Relaxed surfaces of TaMoN (P4/nmm)

Miller indices refer to the conventional cell with roughly a = 3.1 Å, c = 7.8 Å. A slab's termination, or an adsorbate's site, needn't be the most stable one. Unless it was free, the lattice is the bulk crystal's, which may come from another functional.

A (001) slab (4 Mo, 4 N and 4 Ta atoms), relaxed in PBEsol:
12
Lattice="3.0658 0 0 0 3.0658 0 0 0 28.4617" pbc="T T F"
N 0.766 0.766 7.446
Ta 2.299 2.299 7.812
Mo 0.766 0.766 9.622
Mo 2.299 2.299 11.112
Ta 0.766 0.766 12.957
N 2.299 2.299 13.266
N 0.766 0.766 15.196
Ta 2.299 2.299 15.504
Mo 0.766 0.766 17.35
Mo 2.299 2.299 18.84
Ta 0.766 0.766 20.65
N 2.299 2.299 21.016

A (110) slab (10 Mo, 10 N and 10 Ta atoms), relaxed in PBEsol:
30
Lattice="4.3357 0 0 0 7.7478 0 0 0 23.5715" pbc="T T F"
N 0 1.018 7.323
N 2.168 6.73 7.323
Mo 0 3.133 7.467
Mo 2.168 4.615 7.467
Ta 2.168 1.113 7.592
Ta 0 6.635 7.592
N 2.168 0.953 9.645
Ta 0 1.282 9.596
Mo 2.168 3.135 9.593
Mo 0 4.613 9.593
Ta 2.168 6.466 9.596
N 0 6.795 9.645
N 0 0.981 11.786
Ta 2.168 1.283 11.786
Mo 0 3.131 11.786
Mo 2.168 4.617 11.786
Ta 0 6.465 11.786
N 2.168 6.766 11.786
N 2.168 0.953 13.927
N 0 6.795 13.927
Ta 0 1.282 13.975
Mo 2.168 3.135 13.978
Mo 0 4.613 13.978
Ta 2.168 6.466 13.975
Ta 2.168 1.113 15.98
Ta 0 6.635 15.98
Mo 0 3.133 16.105
Mo 2.168 4.615 16.105
N 0 1.018 16.248
N 2.168 6.73 16.248

A (211) slab (16 Mo, 16 N and 16 Ta atoms), relaxed in PBEsol:
48
Lattice="6.8554 0 0 -2.7422 7.8682 0 0 0 25.4692" pbc="T T F"
Ta 3.237 1.692 7.764
Mo 5.111 3.898 7.916
N 0.474 7.549 7.854
N 5.259 1.788 7.973
Mo 0.3 5.548 8.253
Ta 2.445 7.606 8.739
Ta 0.245 2.164 8.893
Mo 2.375 4.229 9.056
N 0.374 0.01 9.15
N 2.361 2.087 9.543
Mo 4.449 5.77 9.52
Ta -0.415 7.738 9.897
Ta 4.474 2.465 10.118
Mo -0.34 4.452 10.484
N 4.45 0.303 10.575
N -0.333 2.322 10.913
Mo 1.706 6.024 10.903
Ta 6.529 0.124 11.293
Ta 1.74 2.754 11.48
Mo 3.768 4.699 11.827
N 1.72 0.543 11.916
N 3.788 2.572 12.196
Mo -1.032 6.276 12.278
Ta 3.781 0.337 12.596
Ta -1.039 3.008 12.873
Mo 1.032 4.937 13.191
N 5.809 0.773 13.273
N 1.022 2.802 13.553
Mo 3.087 6.514 13.642
Ta 1.002 0.591 13.989
Ta 3.068 3.221 14.176
N 3.075 1.022 14.557
Mo -1.706 5.189 14.566
N 5.148 3.042 14.894
Mo 0.34 6.761 14.985
Ta 5.124 0.88 15.351
Ta 0.415 3.475 15.572
N 0.381 1.258 15.926
Mo 2.406 5.443 15.949
N 2.368 3.334 16.319
Mo -2.375 6.984 16.413
Ta 2.497 1.181 16.576
Ta 4.41 3.607 16.731
Mo -0.3 5.665 17.216
N 4.339 1.557 17.496
N -0.474 3.664 17.615
Mo 1.744 7.315 17.553
Ta -0.495 1.653 17.705

A (321) slab (26 Mo, 26 N and 26 Ta atoms), relaxed in PBEsol:
78
Lattice="8.8785 0 0 3.5851 9.7042 0 0 0 25.743" pbc="T T F"
N 7.63 5.205 7.744
N 4.815 6.09 7.689
Ta 6.619 6.986 7.731
Mo 9.43 6.31 7.81
Mo 2.968 5.256 7.992
Ta 5.77 4.259 8.318
N 6.921 2.457 8.416
Mo 2.74 2.737 8.53
Ta 8.779 3.564 8.461
N 0.874 1.681 8.587
Mo 5.05 1.557 8.791
Ta 7.873 0.678 9.129
Ta 2.024 0.036 9.238
N 3.769 8.617 9.324
Mo 8.429 8.73 9.269
Mo 10.775 7.598 9.554
N 6.522 7.728 9.609
Ta 4.555 6.697 9.817
Ta 7.842 5.958 9.966
Mo 10.546 5.03 10.203
N 5.907 4.925 10.269
Mo 4.014 3.891 10.461
N 8.651 3.988 10.477
Ta 6.709 2.919 10.686
Ta 1.12 2.279 10.804
Mo 3.791 1.332 11.028
N 8.057 1.238 11.098
Mo 6.138 0.197 11.287
N 1.908 0.29 11.318
Ta 3.539 8.932 11.545
Ta 6.828 8.298 11.653
N 4.858 7.25 11.939
Mo 9.499 7.366 11.871
N 7.622 6.322 12.113
Mo 2.969 6.223 12.162
Ta 5.64 5.256 12.371
Ta 8.947 4.636 12.549
Mo 2.732 3.666 12.739
N 6.967 3.565 12.78
Mo 5.088 2.537 13.004
N 9.731 2.638 12.963
Ta 7.752 1.566 13.194
Ta 2.18 0.947 13.372
N 3.783 9.585 13.63
Mo 8.436 9.684 13.581
N 6.547 8.657 13.804
Mo 10.785 8.541 13.872
Ta 4.577 7.608 14.09
Ta 7.866 6.975 14.198
N 5.912 5.912 14.425
Mo 10.56 6.005 14.456
N 8.641 4.964 14.645
Mo 4.029 4.871 14.715
Ta 6.7 3.923 14.939
Ta 9.989 3.283 15.057
N 8.047 2.214 15.266
Mo 3.806 2.312 15.282
Mo 6.152 1.173 15.54
N 1.913 1.277 15.474
Ta 8.856 0.245 15.777
Ta 6.85 9.21 15.926
N 4.883 8.179 16.134
Mo 9.508 8.309 16.189
N 7.636 7.29 16.419
Ta 5.796 6.167 16.505
Mo 2.976 7.176 16.474
Ta 8.825 5.524 16.614
Mo 2.77 4.645 16.952
Mo 5.08 3.465 17.213
N 6.945 4.521 17.156
Ta 7.919 2.639 17.282
N 9.777 3.746 17.327
Ta 2.049 1.944 17.425
Mo 4.852 0.946 17.751
Mo 10.853 9.596 17.933
N 9.068 0.998 17.999
Ta 4.785 8.921 18.012
N 3.005 0.113 18.054

A (320) slab (24 Mo, 24 N and 24 Ta atoms), relaxed in PBEsol:
72
Lattice="7.7478 0 0 0 11.054 0 0 0 24.6785" pbc="T T F"
N 6.754 11.015 7.432
Mo 4.685 10.976 7.528
Ta 1.021 0.059 7.658
N 1.058 2.088 7.7
Mo 3.21 1.943 7.894
Ta 6.617 2.026 8.052
N 6.735 4.135 8.17
Mo 4.632 4.069 8.346
Ta 1.136 4.054 8.458
N 1.022 6.175 8.577
Mo 3.145 6.137 8.754
Ta 6.62 6.131 8.875
Mo 4.617 8.242 9.133
N 6.755 8.265 9.061
Ta 1.154 8.174 9.244
Ta 6.485 10.345 9.498
Mo 3.136 10.385 9.478
N 0.961 10.367 9.568
Ta 1.258 1.49 9.982
Mo 4.621 1.489 9.992
N 6.791 1.476 10.026
Mo 3.133 3.617 10.422
Ta 6.491 3.634 10.419
N 0.966 3.61 10.465
Mo 4.62 5.741 10.859
N 6.794 5.748 10.903
Ta 1.269 5.763 10.865
Mo 3.145 7.869 11.246
N 0.966 7.889 11.298
Ta 6.47 7.889 11.266
Ta 1.282 10.016 11.657
Mo 4.608 9.993 11.672
N 6.77 9.994 11.685
N 0.979 1.072 12.112
Mo 3.128 1.062 12.109
Ta 6.462 1.056 12.092
Ta 1.285 3.196 12.587
Mo 4.62 3.19 12.569
N 6.769 3.18 12.566
N 0.978 5.311 12.994
Mo 3.14 5.313 13.006
Ta 6.466 5.289 13.021
Ta 1.278 7.417 13.413
Mo 4.603 7.436 13.432
N 6.781 7.416 13.381
Ta 6.478 9.543 13.813
N 0.954 9.557 13.775
Mo 3.128 9.564 13.819
N 6.782 0.641 14.213
Ta 1.257 0.617 14.26
Mo 4.615 0.634 14.257
N 0.957 2.776 14.653
Mo 3.127 2.762 14.686
Ta 6.49 2.761 14.697
N 6.787 4.938 15.11
Mo 4.612 4.92 15.201
Ta 1.263 4.961 15.18
Ta 6.594 7.131 15.435
Mo 3.131 7.063 15.545
N 0.993 7.041 15.617
Ta 1.128 9.175 15.804
Mo 4.603 9.169 15.925
N 6.726 9.13 16.101
Ta 6.612 0.198 16.22
Mo 3.116 0.183 16.333
N 1.013 0.116 16.509
Ta 1.131 2.226 16.627
Mo 4.538 2.309 16.784
N 6.689 2.163 16.978
Ta 6.727 4.193 17.021
N 0.994 4.29 17.246
Mo 3.063 4.329 17.15

A (321) slab (26 Mo, 26 N and 26 Ta atoms), relaxed in PBEsol:
78
Lattice="8.8785 0 0 3.5851 9.7042 0 0 0 25.6764" pbc="T T F"
N 6.468 6.475 7.579
Mo 10.936 6.524 7.606
N 5.829 3.724 7.917
Ta 4.674 5.584 7.924
Ta 7.582 4.857 8.046
Mo 1.652 4.115 8.101
N 8.718 2.977 8.155
Mo 3.991 2.887 8.363
Ta 6.868 2.018 8.683
N 7.996 0.211 8.812
Ta 0.983 1.287 8.842
Mo 3.774 0.405 8.905
N 5.487 9.062 9.059
Mo 9.69 8.968 9.161
Ta 6.81 7.408 9.38
Ta 3.534 8.03 9.359
Mo 9.515 6.404 9.683
N 4.847 6.313 9.837
Mo 2.961 5.235 10.048
N 7.606 5.378 10
Ta 5.677 4.304 10.235
Ta 8.939 3.651 10.362
Mo 2.723 2.691 10.593
N 6.995 2.591 10.659
Mo 5.086 1.564 10.845
N 0.831 1.657 10.862
Ta 7.782 0.575 11.077
Ta 5.756 9.643 11.183
Mo 8.431 8.709 11.403
N 3.812 8.601 11.484
N 6.54 7.683 11.639
Mo 10.792 7.579 11.696
Ta 4.593 6.612 11.929
Ta 7.863 5.999 12.057
N 5.912 4.919 12.309
Mo 10.544 5.034 12.298
N 8.667 4.007 12.516
Mo 4.038 3.896 12.563
Ta 6.706 2.925 12.775
Ta 1.114 2.309 12.901
Mo 3.782 1.338 13.113
N 8.031 1.227 13.16
Mo 6.154 0.2 13.379
N 1.908 0.315 13.367
Ta 3.542 8.939 13.62
Ta 6.812 8.326 13.747
N 4.865 7.255 14.037
Mo 9.491 7.359 13.981
N 7.593 6.337 14.192
Mo 2.974 6.229 14.273
Ta 5.649 5.295 14.494
Ta 8.917 4.659 14.599
N 6.989 3.577 14.814
Mo 2.734 3.67 14.832
N 9.703 2.643 15.017
Mo 5.097 2.543 15.083
Ta 7.759 1.583 15.314
Ta 2.143 0.93 15.441
Mo 4.859 -0.001 15.628
N 3.799 9.56 15.676
N 6.558 8.625 15.839
Mo 10.769 8.535 15.993
Ta 7.871 6.909 16.318
Ta 4.595 7.53 16.297
Mo 10.593 5.971 16.515
N 5.918 5.876 16.617
Ta 6.837 3.947 16.835
Mo 4.046 4.829 16.771
N 8.702 5.023 16.864
Ta 9.83 3.216 16.994
Mo 3.829 2.347 17.313
N 7.98 2.257 17.521
Ta 0.238 0.377 17.63
Mo 6.168 1.119 17.575
N 1.991 1.51 17.759
Ta 6.731 9.354 17.752
Mo 9.348 8.414 18.07
N 4.937 8.463 18.097

A (101) slab (10 Mo, 10 N and 10 Ta atoms), relaxed in PBEsol:
30
Lattice="3.0658 0 0 0 8.3323 0 0 0 28.6647" pbc="T T F"
Ta 2.299 5.402 7.774
Mo 0.766 2.902 8.235
N 2.299 7.314 8.324
Mo 2.299 0.964 8.962
N 0.766 4.947 9.084
Ta 0.766 7.011 9.83
Ta 2.299 4.057 10.315
Mo 0.766 1.755 10.997
N 2.299 6.134 11.164
N 0.766 3.756 11.843
Mo 2.299 8.152 11.916
Ta 0.766 5.854 12.681
Ta 2.299 2.904 13.16
Mo 0.766 0.634 13.882
N 2.299 4.996 13.982
N 0.766 2.644 14.683
Mo 2.299 7.007 14.783
Ta 0.766 4.737 15.505
Ta 2.299 1.787 15.984
Mo 0.766 7.82 16.749
N 2.299 3.885 16.821
N 0.766 1.506 17.501
Mo 2.299 5.885 17.667
Ta 0.766 3.583 18.35
Ta 2.299 0.629 18.835
N 2.299 2.693 19.581
Mo 0.766 6.677 19.702
N 0.766 0.326 20.341
Mo 2.299 4.739 20.429
Ta 0.766 2.238 20.89

A (310) slab (22 Mo, 22 N and 22 Ta atoms), relaxed in PBEsol:
66
Lattice="7.7478 0 0 0 9.695 0 0 0 24.595" pbc="T T F"
Mo 4.649 3.413 7.54
N 6.729 3.467 7.455
N 1.019 8.314 7.455
Mo 3.098 8.26 7.54
Ta 1.003 3.499 7.708
Ta 6.744 8.347 7.708
N 6.743 0.568 8.295
N 1.005 5.415 8.295
Mo 4.573 0.443 8.382
Mo 3.174 5.29 8.382
Ta 1.201 0.427 8.529
Ta 6.547 5.275 8.529
Mo 3.125 2.406 9.335
Mo 4.623 7.253 9.335
N 0.95 2.404 9.435
Ta 6.479 2.352 9.354
Ta 1.269 7.199 9.354
N 6.798 7.252 9.435
Ta 1.256 4.374 10.34
Mo 4.616 4.355 10.342
Mo 3.131 9.202 10.342
Ta 6.492 9.221 10.34
N 6.791 4.358 10.39
N 0.957 9.206 10.39
Mo 4.614 1.448 11.322
Ta 1.282 1.463 11.339
N 6.778 1.459 11.337
N 0.97 6.306 11.337
Mo 3.134 6.296 11.322
Ta 6.465 6.311 11.339
N 0.985 3.393 12.298
Mo 3.132 3.393 12.298
Ta 6.47 3.393 12.298
Ta 1.278 8.241 12.298
Mo 4.615 8.241 12.298
N 6.763 8.241 12.298
N 0.97 0.48 13.258
Mo 3.134 0.491 13.273
Ta 6.465 0.476 13.256
Ta 1.282 5.323 13.256
Mo 4.614 5.338 13.273
N 6.778 5.328 13.258
N 6.791 2.428 14.205
N 0.957 7.276 14.205
Ta 1.256 2.413 14.255
Mo 4.616 2.432 14.253
Mo 3.131 7.279 14.253
Ta 6.492 7.26 14.255
N 0.95 4.382 15.16
Ta 6.479 4.435 15.241
N 6.798 9.23 15.16
Ta 1.269 9.282 15.241
Mo 3.125 4.381 15.26
Mo 4.623 9.228 15.26
Ta 6.547 1.512 16.066
Ta 1.201 6.359 16.066
Mo 3.174 1.496 16.213
Mo 4.573 6.344 16.213
N 1.005 1.371 16.3
N 6.743 6.219 16.3
Ta 1.003 3.287 16.887
Ta 6.744 8.135 16.887
N 6.729 3.32 17.14
Mo 4.649 3.374 17.055
N 1.019 8.167 17.14
Mo 3.098 8.221 17.055

A (312) slab (22 Mo, 22 N and 22 Ta atoms), relaxed in PBEsol:
66
Lattice="8.8785 0 0 -4.2347 8.7213 0 0 0 25.8632" pbc="T T F"
Ta 5.899 1.374 7.795
N 7.681 2.258 8.021
Mo 3.028 1.98 8.072
N 4.852 3.036 8.335
Mo 0.664 2.965 8.537
Ta 2.658 7.298 8.652
Mo -0.168 8.041 8.903
N 4.456 8.126 8.997
Ta 6.708 3.827 9.174
Mo 1.686 0.264 9.407
Ta 3.643 4.387 9.436
N 5.974 0.242 9.477
Mo 0.847 5.257 9.737
Ta 7.923 1.158 9.937
N 5.514 5.416 9.854
Ta 4.608 1.728 10.271
Mo -1.473 6.302 10.319
N 2.759 6.157 10.365
Mo 1.915 2.536 10.739
N 6.545 2.649 10.856
Ta 4.743 7.072 10.871
Ta 1.442 7.69 11.202
N 3.804 3.466 11.334
Mo -0.418 3.575 11.33
Mo -1.265 8.548 11.669
Ta 5.767 4.424 11.845
N 3.387 8.637 11.77
Ta 2.459 4.983 12.132
N 4.853 0.744 12.203
Mo 0.622 0.83 12.29
Mo -0.213 5.829 12.619
Ta 6.822 1.714 12.747
N 4.43 5.925 12.719
Ta 3.524 2.232 13.116
N 1.681 6.742 13.144
Mo -2.553 6.839 13.244
Mo 0.845 3.116 13.573
N 5.494 3.202 13.66
Ta 3.652 7.684 13.732
Ta 0.345 8.243 14.019
N 2.724 4.031 14.093
Mo -1.501 4.119 14.194
Mo 1.886 0.37 14.533
N 6.542 0.48 14.53
Ta 4.67 4.977 14.661
N 3.801 1.297 15.007
Ta 1.368 5.595 14.993
Mo -0.448 1.41 15.125
Mo -1.294 6.365 15.544
N 3.353 6.51 15.499
Ta 5.738 2.218 15.593
Ta 2.423 2.788 15.926
N 0.598 7.251 16.009
Mo 5.265 7.41 16.126
N 4.373 3.704 16.386
Ta 2.469 8.28 16.427
Mo -0.218 3.682 16.456
Ta 3.638 0.119 16.689
N 1.656 4.541 16.866
Mo 6.28 4.626 16.96
Ta 3.453 5.369 17.211
Mo 0.804 0.981 17.326
N 5.494 0.91 17.528
N 2.665 1.687 17.842
Mo 7.318 1.966 17.791
Ta 4.447 2.572 18.068

A (322) slab (26 Mo, 26 N and 26 Ta atoms), relaxed in PBEsol:
78
Lattice="8.3323 0 0 3.3842 10.5232 0 0 0 25.6963" pbc="T T F"
N 9.632 8.467 7.595
Mo 5.227 2.544 7.988
Mo 4.328 5.146 8.02
N 7.211 1.988 8.147
Ta 3.108 7.763 8.146
N 3.723 9.883 8.131
Ta 10.031 10.386 8.058
Mo 6.248 6.631 8.659
Ta 7.568 4.024 8.817
Mo 5.53 9.156 8.773
Ta 0.766 1.338 8.89
N 1.248 3.407 9.026
N 8.276 6.026 9.017
Ta 8.519 8.129 9.312
Mo 4.002 0.292 9.407
Mo 3.202 2.765 9.523
Ta 1.977 5.322 9.572
N 9.397 10.134 9.947
N 10.628 7.477 10.005
Ta 6.313 1.784 10.268
Mo 5.141 4.386 10.285
Mo 4.351 6.864 10.429
Ta 3.143 9.469 10.413
N 8.374 1.105 10.808
N 7.166 3.725 10.809
Ta 7.463 5.894 11.097
Mo 6.288 8.481 11.121
Mo 2.076 0.444 11.225
Ta 9.245 3.078 11.281
N 9.507 5.214 11.637
N 8.297 7.834 11.568
Mo 4.003 2.056 11.949
Ta 8.562 9.967 11.919
Mo 3.189 4.556 12.072
Ta 10.371 7.165 12.084
N 6.012 1.412 12.421
N 10.65 9.307 12.427
Ta 6.284 3.551 12.784
Mo 5.143 6.156 12.796
Ta 8.124 0.747 12.912
Mo 4.318 8.665 12.9
N 8.396 2.887 13.275
N 7.142 5.515 13.27
Ta 7.422 7.657 13.612
Mo 6.271 10.265 13.625
Mo 2.073 2.242 13.747
Ta 9.231 4.854 13.777
N 9.496 6.987 14.128
N 8.285 9.608 14.059
Ta 5.164 1.22 14.415
Mo 4 3.855 14.472
Mo 3.172 6.34 14.576
Ta 10.329 8.928 14.599
N 7.242 0.573 14.888
N 6.035 3.194 14.889
Ta 6.317 5.353 15.283
Mo 5.11 7.957 15.268
Ta 8.096 2.515 15.429
Mo 4.32 10.436 15.412
N 8.396 4.688 15.749
N 7.164 7.345 15.691
Ta 7.483 9.5 16.125
Mo 2.875 1.533 16.173
Mo 2.074 4.006 16.289
Ta 9.273 6.693 16.385
N 4.828 0.891 16.67
N 9.517 8.795 16.679
Ta 5.31 2.961 16.807
Ta 6.841 0.274 16.879
Mo 3.931 5.666 16.923
Mo 3.213 8.191 17.037
N 7.197 2.31 17.549
Ta 7.762 4.435 17.638
N 5.738 4.938 17.565
Ta 6.352 7.058 17.55
Mo 0.849 1.754 17.708
Mo 5.133 9.676 17.676
N 8.161 6.355 18.101

A (311) slab (22 Mo, 22 N and 22 Ta atoms), relaxed in PBEsol:
66
Lattice="8.3323 0 0 3.3842 9.0852 0 0 0 25.2957" pbc="T T F"
Mo 7.497 6.994 7.578
N 9.447 6.42 7.713
N 1.345 1.162 7.967
Ta 7.757 1.861 8.002
Mo 3.215 0.268 8.233
Ta 2.967 5.751 8.229
Mo 6.274 4.379 8.424
N 8.326 3.704 8.564
Ta 9.734 8.232 8.745
N 3.492 7.582 8.855
Ta 1.962 2.845 9.072
Mo 5.459 6.749 9.142
Mo 5.127 1.676 9.278
Ta 8.564 5.533 9.563
N 7.154 0.941 9.696
Ta 0.904 0.118 9.902
N 2.303 4.827 9.929
Mo 4.338 4.055 10.071
Mo 7.394 8.092 10.318
Ta 7.465 2.927 10.551
N 9.413 7.355 10.636
N 1.178 2.153 10.88
Ta 3.144 6.598 10.89
Mo 3.199 1.384 11.095
Mo 6.263 5.418 11.278
Ta 6.298 0.258 11.513
N 8.281 4.678 11.58
N 3.443 8.554 11.83
Ta 2.053 3.911 11.853
Mo 5.45 7.792 12.084
Mo 5.133 2.739 12.249
N 7.136 2 12.514
Ta 8.548 6.635 12.49
Ta 0.913 1.221 12.806
N 2.324 5.856 12.781
Mo 4.328 5.118 13.046
Mo 4.01 0.064 13.212
Ta 7.407 3.945 13.443
N 9.401 8.388 13.465
N 9.511 3.178 13.716
Ta 3.162 7.598 13.783
Mo 3.197 2.438 14.018
Mo 6.261 6.472 14.2
Ta 6.316 1.259 14.406
N 8.282 5.703 14.416
N 8.38 0.501 14.659
Ta 1.995 4.929 14.745
Mo 5.45 8.85 14.977
Mo 5.123 3.802 15.224
N 7.157 3.029 15.367
Ta 8.557 7.738 15.394
N 10.638 6.916 15.6
Ta 0.897 2.323 15.732
Mo 4.333 6.18 16.018
Mo 4.002 1.107 16.154
Ta 7.499 5.012 16.224
N 5.969 0.275 16.44
Ta 11.443 8.71 16.551
N 9.466 4.152 16.732
Mo 3.186 3.477 16.871
Ta 6.493 2.106 17.067
Mo 6.246 7.588 17.063
Ta 10.035 5.996 17.293
N 8.115 6.694 17.329
N 8.345 1.437 17.582
Mo 1.963 0.863 17.718

A (210) slab (16 Mo, 16 N and 16 Ta atoms), relaxed in PBEsol:
48
Lattice="6.8554 0 0 0 7.7478 0 0 0 25.1831" pbc="T T F"
N 0.462 1.008 7.454
Mo 0.411 3.062 7.556
Ta 0.533 6.749 7.684
N 2.535 6.672 7.934
Mo 2.378 4.523 8.14
Ta 2.435 1.135 8.315
N 4.491 0.992 8.722
Mo 4.449 3.115 8.819
Ta 4.36 6.589 8.921
Mo 6.485 4.619 9.43
Ta 6.443 1.256 9.469
N 6.475 6.791 9.522
N 1.697 0.952 10.222
Mo 1.707 3.123 10.187
Ta 1.711 6.485 10.167
Ta 3.789 1.25 10.876
Mo 3.77 4.612 10.852
N 3.774 6.783 10.918
N 5.836 0.965 11.579
Mo 5.824 3.133 11.563
Ta 5.849 6.466 11.572
Ta 1.037 1.286 12.23
Mo 1.028 4.616 12.24
N 1.043 6.768 12.224
Mo 3.086 3.132 12.944
N 3.071 0.98 12.959
Ta 3.076 6.462 12.954
Ta 5.12 1.282 13.611
Mo 5.145 4.615 13.62
N 5.133 6.783 13.604
N 0.339 0.965 14.265
Mo 0.343 3.135 14.331
Ta 0.325 6.498 14.307
Ta 2.402 1.263 15.016
Mo 2.407 4.625 14.996
N 2.417 6.795 14.961
N 4.494 0.957 15.661
Ta 4.526 6.492 15.714
Mo 4.483 3.128 15.753
Ta 6.609 1.159 16.262
Mo 6.52 4.633 16.365
N 6.477 6.756 16.462
Ta 1.678 6.613 16.868
Mo 1.735 3.225 17.043
N 1.578 1.075 17.249
Ta 3.58 0.998 17.499
Mo 3.702 4.686 17.627
N 3.651 6.74 17.729

A (313) slab (24 Mo, 24 N and 24 Ta atoms), relaxed in PBEsol:
72
Lattice="8.3323 0 0 -1.1281 9.6292 0 0 0 25.7785" pbc="T T F"
N 5.006 4.087 7.746
Mo 2.856 0.798 7.819
Ta 4.252 8.858 7.85
Mo 0.925 2.571 8.159
N 6.18 9.049 8.296
N 4.947 1.118 8.394
Ta 6.921 4.17 8.532
Ta 4.297 5.738 8.515
Mo 1.817 7.511 8.644
Mo -0.188 9.238 8.936
Ta 4.061 2.853 9.14
N 6.217 6.145 9.123
Ta 7 1.305 9.244
Mo 1.741 4.606 9.464
N 3.811 7.771 9.458
Mo -0.165 6.344 9.851
N 6.115 3.131 10.104
Ta 4.079 0.022 10.194
Ta 5.868 7.963 10.19
N 3.762 4.825 10.281
Mo 1.754 1.684 10.381
Mo -0.168 3.401 10.839
N 6.125 0.234 11.006
Ta 2.908 6.716 11.041
Ta 5.826 5.066 11.096
N 3.78 1.938 11.167
Mo 0.624 8.382 11.317
Mo 8.144 0.465 11.719
N 4.987 6.921 11.897
Ta 5.871 2.161 11.97
Ta 2.915 3.75 11.97
N 2.627 8.605 12.119
Mo 0.634 5.45 12.213
Mo 7.011 7.164 12.63
N 4.994 3.994 12.815
Ta 2.911 0.837 12.881
Ta 4.729 8.843 12.898
N 2.646 5.687 12.964
Mo 0.629 2.516 13.148
Mo 7.006 4.23 13.565
N 5.014 1.076 13.659
Ta 4.725 5.93 13.808
Ta 1.769 7.519 13.809
N 2.654 2.76 13.881
Mo -0.504 9.215 14.06
Mo 7.017 1.298 14.461
N 3.86 7.742 14.612
Ta 4.733 2.965 14.738
Ta 1.814 4.615 14.682
N 1.515 9.446 14.773
Mo -0.524 6.279 14.94
Mo 5.886 7.996 15.397
N 3.878 4.855 15.497
Ta 4.689 0.029 15.585
Ta 1.772 1.718 15.589
N 1.525 6.549 15.674
Mo 7.806 3.336 15.927
N 3.829 1.909 16.32
Mo 5.9 5.074 16.315
Ta 0.641 8.375 16.534
Ta 3.579 6.827 16.639
N 1.423 3.536 16.656
Mo 7.828 0.442 16.842
Mo 5.824 2.169 17.135
Ta 0.719 5.51 17.246
Ta 3.343 3.942 17.263
N 2.693 8.562 17.385
N 1.46 0.631 17.482
Mo 6.715 7.109 17.62
Ta 3.389 0.822 17.929
N 2.634 5.593 18.032
Mo 4.784 8.882 17.959

A (212) slab (16 Mo, 16 N and 16 Ta atoms), relaxed in PBEsol:
48
Lattice="6.8554 0 0 1.3711 8.2188 0 0 0 25.2391" pbc="T T F"
N 1.148 2.034 7.636
Mo 5.051 4.601 8.129
Ta 3.025 2.412 8.275
Mo 7.242 6.28 8.259
Ta 1.049 0.142 8.407
N 3.171 0.38 8.612
N 5.157 2.561 8.664
Ta 7.116 3.104 9.144
Mo 2.377 5.14 9.243
Mo 4.465 6.709 9.449
Ta 5.076 0.553 9.473
N 2.371 3.091 10.04
N 0.305 1.034 10.094
Ta 4.484 3.584 10.548
Mo 6.536 5.566 10.573
Ta 2.402 0.998 10.789
Mo 1.704 7.182 10.791
N 6.523 3.522 11.305
N 4.467 1.506 11.377
Ta 1.72 4.055 11.832
Mo 3.771 6.032 11.889
Mo 5.832 7.673 12.045
Ta 6.529 1.424 12.078
N 1.721 1.941 12.621
N 3.763 4.006 12.618
Ta 5.811 4.523 13.161
Mo 7.879 6.493 13.194
Mo 3.085 8.133 13.35
Ta 3.764 1.892 13.407
N 5.817 2.425 13.935
N 1.017 4.441 13.863
Ta 3.082 4.949 14.45
Mo 5.152 6.984 14.448
Mo 5.804 0.381 14.666
Ta 1 2.363 14.692
N 5.18 4.913 15.145
N 3.113 2.856 15.199
Ta 7.263 5.394 15.766
Mo 2.391 7.457 15.79
Mo 3.107 0.807 15.996
Ta 5.223 2.843 16.095
N 7.183 3.386 16.575
N 2.313 5.567 16.627
Ta 4.436 5.805 16.832
Ta 2.459 3.535 16.964
Mo 6.469 7.885 16.98
Mo 0.433 1.346 17.11
N 4.337 3.913 17.603

A (304) slab (24 Mo, 24 N and 24 Ta atoms), relaxed in PBEsol:
72
Lattice="3.0658 0 0 0 26.2801 0 0 0 26.4817" pbc="T T F"
Ta 2.299 4.797 7.832
Mo 0.766 2.276 8.035
N 0.766 22.282 8.279
Mo 2.299 0.308 8.629
N 2.299 6.644 8.567
Ta 2.299 13.122 8.636
Mo 0.766 10.556 8.84
N 0.766 4.207 9.095
Ta 2.299 21.505 9.249
Ta 0.766 24.237 9.197
Mo 2.299 8.552 9.382
N 2.299 14.961 9.386
Mo 0.766 18.884 9.753
N 0.766 12.512 9.885
Ta 0.766 6.182 10.052
Ta 2.299 3.204 10.225
Mo 2.299 16.863 10.252
N 2.299 23.248 10.41
Mo 0.766 0.873 10.693
N 0.766 20.82 10.78
Ta 0.766 14.49 10.855
Ta 2.299 11.494 11.009
N 2.299 5.186 11.274
Mo 2.299 25.126 11.406
Mo 0.766 9.134 11.475
N 0.766 2.773 11.726
Ta 2.299 19.817 11.927
Ta 0.766 22.735 11.881
N 2.299 13.48 12.068
Mo 2.299 7.125 12.23
Mo 0.766 17.441 12.35
N 0.766 11.043 12.505
Ta 0.766 4.781 12.744
Ta 2.299 1.774 12.951
Mo 2.299 15.413 13.046
N 2.299 21.77 13.068
N 0.766 19.345 13.414
Mo 0.766 25.703 13.435
Ta 0.766 13.061 13.53
Ta 2.299 10.054 13.737
N 2.299 3.792 13.976
Mo 2.299 23.674 14.132
Mo 0.766 7.71 14.252
N 0.766 1.355 14.414
Ta 2.299 18.38 14.6
Ta 0.766 21.298 14.555
N 2.299 12.062 14.756
Mo 2.299 5.701 15.006
Mo 0.766 15.989 15.076
N 0.766 9.649 15.208
Ta 0.766 3.341 15.473
Ta 2.299 0.345 15.626
N 2.299 20.296 15.702
Mo 2.299 13.962 15.788
N 0.766 17.867 16.072
Mo 0.766 24.253 16.23
Ta 0.766 11.631 16.256
Ta 2.299 8.653 16.43
N 2.299 2.323 16.597
Mo 2.299 22.231 16.729
Mo 0.766 6.283 17.099
N 0.766 26.154 17.096
Ta 0.766 19.61 17.233
Ta 2.299 16.878 17.284
N 2.299 10.628 17.387
Mo 2.299 4.279 17.642
Ta 0.766 1.713 17.846
N 0.766 8.191 17.915
Mo 0.766 14.527 17.853
N 2.299 18.833 18.203
Mo 2.299 12.559 18.447
Ta 0.766 10.038 18.65
